Relaxed structures from a DFT study of interstitial H near the interface of HfO2/SiO2 on Si0.5Ge0.5(001) strained to Si

They can include metastable forms and reference structures, such as a clean host or a free molecule. Learned potentials proposed many of the starting structures, and made any amorphous part.

A periodic cell (Ge80H9Hf66O260Si164, net moment 1 μB), relaxed in HSE06:
579
Lattice="10.8885 10.8885 0 -10.8885 10.8885 0 1.0953 -0.3708 38.3968" pbc="T T T"
O -8.04 13.618 0.015
O 2.846 13.634 0.009
O -2.58 8.115 0.06
Si -1.436 9.264 0.14
O -2.566 18.999 0.065
Si -1.427 20.153 0.144
Si 1.963 7.053 0.24
Si -6.861 9.44 0.234
Si 4.029 9.437 0.227
Si -6.863 14.737 0.168
Si 4.025 14.752 0.158
Si 1.966 17.945 0.241
Si 1.596 1.725 0.274
Si -3.689 6.967 0.34
Si 1.599 12.623 0.269
Si -3.673 17.851 0.349
Si -1.782 3.608 0.443
Si -3.417 12.688 0.441
Si 7.473 12.688 0.436
Si -1.783 14.497 0.449
Si 0.197 8.107 1.434
Si 0.204 18.994 1.444
Ge -5.294 8.227 1.532
Ge 5.6 8.225 1.525
Si -8.06 10.976 1.507
Si 2.83 10.982 1.492
Si 5.641 13.653 1.535
Si 3.01 5.478 1.573
Si -2.424 10.922 1.574
Si 8.468 10.922 1.57
Si -5.25 13.634 1.554
Si 3.01 16.372 1.576
Ge 0.066 2.791 1.671
Si -2.6 5.404 1.669
Ge 0.067 13.681 1.672
Si -2.582 16.293 1.689
Si -1.153 6.788 2.905
Ge -9.352 9.511 2.89
Ge 1.53 9.52 2.874
Ge -3.887 9.599 2.95
Ge 7.006 9.6 2.942
Si -6.642 12.266 2.914
Si 4.246 12.292 2.884
Si -1.127 17.676 2.932
Ge 1.538 4.191 2.977
Ge -6.582 6.838 3.022
Ge 4.304 6.841 3.014
Ge 1.536 15.085 2.98
Ge -1.143 1.313 3.104
Ge -3.967 4.089 3.066
Ge -1.147 12.205 3.106
Ge -3.969 14.978 3.069
Si -2.512 8.162 4.292
Si 2.909 8.228 4.345
Si 5.574 10.948 4.304
Si -7.978 13.629 4.308
Si 2.908 13.633 4.301
Si -2.506 19.052 4.292
Si -2.534 2.731 4.418
Si 0.121 5.486 4.37
Si -7.972 8.219 4.363
Ge 0.251 10.837 4.448
Si -5.315 10.915 4.351
Si -2.54 13.623 4.422
Si 0.155 16.378 4.413
Ge -5.265 5.485 4.492
Ge 5.621 5.491 4.488
Ge -10.635 10.836 4.452
Ge 1.512 6.848 5.701
Si 4.262 9.6 5.719
Ge 1.613 1.401 5.809
Si -1.171 4.094 5.786
Ge 4.185 4.098 5.795
Ge -3.827 6.865 5.825
Ge 7.06 6.868 5.82
Si -6.62 9.548 5.776
Ge -1.224 9.505 5.784
Ge 9.673 9.499 5.788
Ge -3.919 12.246 5.767
Ge 6.975 12.237 5.755
Ge 1.605 12.297 5.802
Si -1.181 14.987 5.794
Ge 4.185 14.979 5.796
Ge 1.568 17.724 5.761
Si 2.825 5.505 7.122
Si 5.621 8.281 7.103
Si 0.175 2.735 7.188
Si -2.495 5.44 7.2
Si -5.275 8.195 7.191
Ge 0.177 8.164 7.206
Si -7.936 10.898 7.201
Si -2.541 10.911 7.178
Si 2.949 10.906 7.188
Si 8.356 10.908 7.175
Ge -5.286 13.629 7.193
Si 0.159 13.622 7.186
Ge 5.617 13.623 7.178
Si -2.502 16.337 7.212
Si 2.898 16.383 7.202
Ge 0.184 19.048 7.214
Si 4.026 7.093 8.281
Si -1.185 1.363 8.564
Ge -3.888 4.102 8.604
Ge 1.568 4.111 8.58
Si -6.613 6.812 8.58
Ge -1.19 6.804 8.644
Ge -3.864 9.532 8.586
Ge 7.021 9.536 8.584
Ge -9.319 9.55 8.61
Ge 1.54 9.582 8.597
Si -1.188 12.245 8.569
Ge -6.617 12.261 8.642
Ge 4.266 12.27 8.625
Ge -3.844 14.941 8.61
Ge 1.552 14.991 8.573
Ge -1.185 17.688 8.652
H 4.888 6.091 9.33
Si 2.96 2.802 10.008
Si -7.935 8.166 9.983
Si -2.529 8.192 10.038
Si 2.91 8.22 9.97
Si 8.359 8.187 10.034
Ge -5.201 10.905 10.045
Si 0.1 10.88 9.967
Ge 5.682 10.917 10.03
Si 11.008 10.871 9.968
Si -2.515 13.555 9.997
Si 8.353 13.58 9.975
Si 2.944 13.689 9.994
Si 5.598 16.338 9.99
Ge 0.197 5.434 10.056
Ge 0.2 16.32 10.065
Si -5.062 16.093 10.269
Ge 1.56 1.36 11.245
Ge 1.556 12.242 11.235
Ge -1.253 4.064 11.41
Ge -3.913 6.799 11.387
Ge 1.616 6.834 11.421
Ge -6.578 9.508 11.415
Si -1.196 9.533 11.445
Ge 4.319 9.507 11.401
Si 9.688 9.536 11.441
Ge -1.245 14.95 11.425
Si 4.303 14.998 11.438
Ge 1.6 17.734 11.436
Ge 7.052 6.804 11.468
Ge -3.839 12.255 11.523
Ge 7.045 12.27 11.501
Si 4.312 4.017 11.55
Si 2.938 10.96 12.644
Ge 0.169 2.63 12.706
Si -7.945 10.968 12.66
Ge 0.177 13.509 12.708
Si -2.582 5.462 12.816
Si 2.998 5.498 12.837
Si 0.182 8.174 12.794
Si 2.988 16.385 12.823
Si 0.174 19.073 12.809
Ge -5.211 8.159 12.914
Ge 5.678 8.163 12.916
Si -2.536 10.812 12.934
Si 8.347 10.826 12.919
Si 5.626 13.631 12.87
Si -2.526 16.345 12.882
Si -5.244 13.571 12.955
Ge 1.566 4.06 14.019
Ge -9.261 9.599 14.042
Ge 1.627 9.592 14.034
Ge 1.569 14.947 14.014
Si 4.255 12.195 14.147
Si -1.185 6.811 14.153
Si -6.63 12.155 14.208
Si -1.142 17.705 14.211
Ge -1.126 12.162 14.261
Ge 9.759 12.162 14.256
Ge -3.902 14.998 14.339
Ge 6.97 15.001 14.304
Ge 4.222 6.876 14.39
Ge 4.215 17.754 14.381
Ge -3.851 9.496 14.487
Ge 7.045 9.508 14.479
Si 0.012 5.209 15.339
Si 2.645 2.493 15.386
Si 2.652 13.384 15.376
Si 0.052 16.092 15.377
Si 0.558 0.182 15.523
Si -2.182 2.97 15.486
Si -7.624 8.764 15.538
Si 3.278 8.791 15.529
Si -5.826 10.394 15.548
Si 5.072 10.44 15.506
Si 0.565 11.068 15.517
Si -2.159 13.858 15.509
Si -5.028 5.759 15.656
Si 5.865 5.768 15.668
Si -2.613 7.81 15.772
Si 8.28 7.823 15.786
O 1.558 1.402 15.931
O -1.074 4.102 15.933
O 1.583 12.275 15.917
O -1.042 14.983 15.957
O -3.808 6.75 16.086
O 7.08 6.768 16.091
H 0.754 5.857 16.441
H 0.819 16.701 16.482
O 3.099 3.292 16.727
O 3.096 14.176 16.724
O -2.695 13.096 16.846
O 8.167 13.106 16.827
O 0.344 10.263 16.927
H -5.574 10.854 16.943
H 5.314 10.922 16.896
O 0.338 21.149 16.93
O 2.523 8.684 17.008
O 2.5 19.545 17.012
O 5.145 5.418 17.081
O 5.149 16.286 17.071
O -1.919 8.051 17.247
O -1.93 18.954 17.268
Si 1.319 9.365 17.878
Si 1.312 20.25 17.884
O -4.382 14.446 18.245
Si 2.62 3.364 18.271
O -0.812 5.902 18.33
Si -2.999 13.613 18.346
Si 7.888 13.607 18.337
Si 2.618 14.249 18.268
O 6.502 14.435 18.268
O -0.81 16.797 18.331
O 1.103 3.974 18.384
O 1.101 14.858 18.391
Si 5.337 4.644 18.473
Si -1.056 7.49 18.512
O 0.379 8.232 18.542
Si 5.334 15.528 18.472
Si -1.063 18.383 18.526
O 0.367 19.132 18.565
O -1.626 3.464 18.806
O -1.63 14.364 18.822
O -8.194 12.774 18.89
O 2.694 12.769 18.885
O 3.85 4.19 18.959
Si -0.347 4.48 18.969
O -8.885 10.248 19.044
O 3.846 15.078 18.956
Si -0.347 15.375 18.976
O 1.995 10.245 19.053
O -3.403 12.396 19.3
O 7.501 12.377 19.284
O -4.941 5.575 19.64
O 5.955 5.57 19.646
O -1.837 7.749 19.939
Si -8.792 11.645 19.859
Si 2.095 11.646 19.86
O -1.846 18.631 19.953
O 0.594 1.266 20.224
O 0.595 12.162 20.227
O -4.194 10.079 20.304
O 6.697 10.073 20.303
O -0.133 4.708 20.542
O -0.13 15.61 20.547
Si -3.327 11.437 20.582
Si 7.563 11.432 20.578
O 9.156 11.145 20.777
O -1.733 11.151 20.769
Si -4.483 5.19 21.147
O -7.924 11.49 21.204
O 2.965 11.492 21.204
Si -4.481 16.076 21.153
Si -0.471 1.032 21.387
O -3.04 4.536 21.413
Si -0.473 11.924 21.387
O -3.038 15.424 21.421
Si -1.659 7.988 21.538
Si -1.662 18.877 21.549
Hf -4.862 8.802 21.629
Hf 6.027 8.8 21.63
O -4.486 6.664 21.842
O 6.404 6.662 21.846
O -5.582 15.049 21.785
O 5.305 15.051 21.781
O -0.496 8.944 21.927
O -0.498 19.833 21.934
O 3.281 5.768 22.004
O -3.784 12.096 21.973
O 7.099 12.099 21.964
O 3.28 16.658 22.003
O -0.829 2.415 22.229
Hf -1.146 4.466 22.152
O -6.707 8.239 22.207
O 4.181 8.238 22.211
O -0.83 13.306 22.23
Hf -1.144 15.357 22.156
O -1.544 6.576 22.386
O -3.002 8.561 22.357
O 7.884 8.562 22.368
O -1.544 17.465 22.397
O 2.875 3.16 22.514
Si 3.913 4.378 22.536
O 1.587 7.711 22.481
O 2.875 14.049 22.514
Si 3.913 15.268 22.535
O 1.587 18.601 22.481
O 0.179 0.281 22.668
Si 3.047 7.198 22.703
O 0.172 11.169 22.668
Si 3.047 18.088 22.702
O -5.444 10.265 22.909
O 5.444 10.265 22.907
Hf -7.725 11.935 23.118
Hf 3.163 11.935 23.118
O 0.415 4.813 23.477
Hf 0.725 9.241 23.454
O 0.416 15.703 23.481
Hf 0.726 20.129 23.457
O -8.267 9.966 23.613
O 2.619 9.967 23.612
Hf -3.279 6.644 23.653
Hf -3.28 17.532 23.66
Hf -4.282 11.744 23.86
Hf 6.607 11.745 23.854
O -5.968 12.837 23.907
O 4.921 12.837 23.904
O 1.607 1.827 24.054
O 1.606 12.716 24.052
O 3.865 4.613 24.188
O -4.389 5.021 24.155
O 3.866 15.502 24.187
O -4.39 15.908 24.159
Hf -0.427 1.55 24.283
O -2.006 4.876 24.272
Hf -0.428 12.438 24.284
O -2.457 12.882 24.336
O 8.431 12.882 24.331
O -2.006 15.763 24.278
O 3.379 7.222 24.375
O -4.977 7.621 24.373
O 5.909 7.62 24.378
O 3.38 18.112 24.374
Hf 1.867 3.838 24.508
Hf -6.416 9.203 24.456
Hf 4.471 9.203 24.455
Hf 1.868 14.727 24.508
O 0.601 7.836 24.987
O 0.602 18.724 24.989
Hf -0.436 6.04 25.059
O -2.13 7.45 25.109
O -0.225 10.617 25.064
O 10.664 10.617 25.064
Hf -0.436 16.929 25.062
O -2.129 18.339 25.114
O -4.644 10.164 25.227
O 6.245 10.166 25.223
Hf 5.07 5.93 25.322
Hf -3.362 14.506 25.346
Hf 7.526 14.506 25.343
Hf 5.072 16.819 25.319
O -7.151 11.232 25.393
O 3.737 11.233 25.39
O 0.14 3.075 25.588
O 0.141 13.963 25.589
O 1.403 5.493 25.785
O 1.404 16.381 25.787
O -4.287 12.575 25.862
O 6.603 12.575 25.857
Hf -6.324 13.089 26.039
Hf 4.566 13.089 26.037
O 2.739 3.014 26.222
O 2.741 13.901 26.221
Hf 2.183 7.326 26.338
O -5.277 14.907 26.263
O 5.613 14.907 26.26
Hf 2.184 18.214 26.339
O -7.153 8.785 26.355
O 3.735 8.785 26.353
O -4.162 6.278 26.656
O 6.727 6.277 26.658
O 3.782 6.038 26.838
O -2.255 9.775 26.85
O 3.784 16.926 26.836
O -1.075 6.005 26.934
O 8.635 9.775 26.85
O -1.074 16.893 26.937
Hf -2.56 7.589 27.11
Hf 8.329 7.589 27.113
Hf -0.336 10.434 27.117
Hf 10.554 10.434 27.117
Hf -4.038 10.652 27.088
Hf 6.851 10.651 27.084
O 1.483 0.78 27.183
O -2.874 3.763 27.237
O 1.307 9.128 27.199
Hf -7.843 10.48 27.238
Hf 3.045 10.48 27.236
O 1.482 11.668 27.182
O -2.875 14.651 27.241
O 1.308 20.016 27.2
O -0.933 1.463 27.369
O -0.934 12.351 27.37
Hf 0.964 2.718 27.489
Hf 0.963 13.606 27.489
O -6.17 11.793 27.675
O 4.72 11.792 27.672
O -4.356 8.828 27.888
O 6.532 8.829 27.888
Hf -4.35 4.926 28.224
Hf -4.35 15.814 28.227
O -0.886 7.942 28.346
O -0.886 18.83 28.349
O 1.969 6.909 28.394
O 1.971 17.798 28.395
O -0.475 3.921 28.528
O -3.6 12.035 28.513
O 7.288 12.035 28.51
O -0.475 14.809 28.53
O 2.269 3.793 28.646
O 2.269 14.681 28.645
Hf -1.988 13.394 28.708
Hf 8.9 13.393 28.705
Hf 3.405 5.476 28.819
O -5.953 14.575 28.796
O 4.936 14.574 28.792
Hf 3.406 16.364 28.818
O -2.836 6.182 28.872
O -2.836 17.071 28.874
Hf -0.904 5.864 29.073
Hf -0.904 16.752 29.076
O -5.642 6.402 29.173
O 5.245 6.403 29.173
O -8.091 9.726 29.199
O 2.798 9.725 29.198
O -0.24 10.335 29.196
O 10.649 10.335 29.196
Hf 0.859 8.517 29.303
Hf 0.859 19.405 29.304
Hf -5.264 12.779 29.531
Hf 5.623 12.777 29.528
O 0.95 1.874 29.682
Hf -5.091 8.339 29.717
Hf 5.797 8.34 29.716
O 0.949 12.762 29.682
O -3.563 14.361 29.737
O 7.325 14.361 29.733
O -5.455 10.491 29.973
O 5.433 10.491 29.973
O -7.129 12.404 30.224
O 3.758 12.403 30.221
O 0.204 6.943 30.437
O 0.205 17.83 30.438
Hf 2.384 2.976 30.528
Hf 2.384 13.865 30.526
O -1.592 12.767 30.596
O 9.296 12.766 30.593
O 2.923 5.112 30.701
O -3.48 8.223 30.699
O 7.407 8.22 30.7
O 2.924 16 30.701
Hf -7.25 10.374 30.846
Hf 3.638 10.374 30.846
Hf 0.032 11.38 30.908
Hf 10.92 11.38 30.908
O -1.318 4.654 31.079
O -1.319 15.544 31.078
O -6.448 8.488 31.218
O 4.44 8.488 31.218
O 0.929 9.363 31.21
O 0.927 20.252 31.211
O -5.008 13.393 31.572
O 5.88 13.391 31.567
Hf -2.931 14.134 31.727
Hf 7.957 14.134 31.722
O 1.974 0.852 31.924
O 1.974 11.741 31.923
O 1.092 3.692 31.985
O 1.092 14.581 31.983
Si -0.276 4.498 32.292
Si -3.145 8.412 32.264
Si 7.743 8.412 32.265
Si -0.276 15.387 32.291
O 3.537 3.393 32.386
O -3.788 4.928 32.405
O 3.536 14.28 32.384
O -3.784 15.816 32.417
O -1.688 7.848 32.522
Hf 0.301 7.869 32.468
O -1.688 18.738 32.523
Hf 0.301 18.757 32.469
O 2.428 7.219 32.583
O -3.393 9.955 32.647
O 7.496 9.956 32.643
O -0.981 10.99 32.601
O 9.907 10.992 32.601
O 2.427 18.108 32.584
Hf 2.544 5.193 32.781
Si -6.033 13.494 32.84
Si 4.856 13.493 32.836
Hf 2.545 16.082 32.78
O 0.382 5.815 32.938
O 0.382 16.703 32.939
O -7.643 9.847 33.018
O 3.244 9.846 33.018
O -3.048 12.597 32.956
O 7.84 12.599 32.953
O -4.353 7.594 33.077
O 6.537 7.595 33.08
Si 8.438 11.141 33.248
O -6.61 12.014 33.204
O 4.279 12.013 33.201
O 4.763 5.959 33.269
Hf -6.8 7.959 33.282
Hf 4.088 7.959 33.283
Si -2.449 11.14 33.251
Si -8.117 11.367 33.312
Si 2.772 11.367 33.311
O 4.761 16.847 33.264
O -1.081 3.583 33.398
Si -4.48 5.945 33.413
Si 6.41 5.947 33.421
O -1.082 14.47 33.394
O -5.438 14.206 34.18
O 5.452 14.206 34.173
O 0.322 8.718 34.26
O 0.321 19.606 34.262
O 1.946 0.782 34.626
O 1.945 11.672 34.625
O 2.469 5.216 34.74
O 2.473 16.103 34.74
O -3.671 5.846 34.824
O -3.674 16.74 34.836
O -2.598 10.96 34.873
O 8.285 10.96 34.87
Si -0.874 3.43 35.058
O 3.45 7.627 35.139
Si -0.875 14.318 35.055
O 3.453 18.514 35.138
O 0.647 2.875 35.411
O 0.646 13.765 35.408
O -1.226 4.908 35.59
O -1.598 7.459 35.572
O -2.07 13.394 35.581
O 8.819 13.392 35.582
O -1.224 15.798 35.584
O -1.597 18.348 35.58
O 3.508 2.529 35.659
Si -0.107 8.139 35.693
O 3.508 13.42 35.652
Si -5.757 13.679 35.706
Si 5.131 13.684 35.7
Si -0.104 19.026 35.696
Si 1.981 1.942 35.766
Si -2.373 6.055 35.787
Si 2.475 6.466 35.759
O -4.668 12.457 35.827
O 6.22 12.464 35.83
Si 1.981 12.834 35.763
Si -2.369 16.943 35.793
Si 2.478 17.352 35.759
Si -3.057 12.134 35.879
Si 7.83 12.134 35.878
O 0.972 17.876 36.048
O 0.97 6.992 36.05
O -0.059 9.21 36.944
O -0.049 20.096 36.948
O -5.428 14.667 36.962
O 5.455 14.681 36.95
O 1.902 1.228 37.216
O 2.892 5.896 37.223
O 1.9 12.125 37.214
O 2.893 16.785 37.225
O -2.993 5.973 37.282
O -2.976 16.849 37.294
H -5.168 9.622 37.387
H 5.719 9.611 37.375
O -2.742 11.68 37.385
O 8.147 11.675 37.382
H -0.219 3.656 37.506
H -0.227 14.548 37.51
O 4.003 7.948 38.221
O -6.886 7.952 38.218
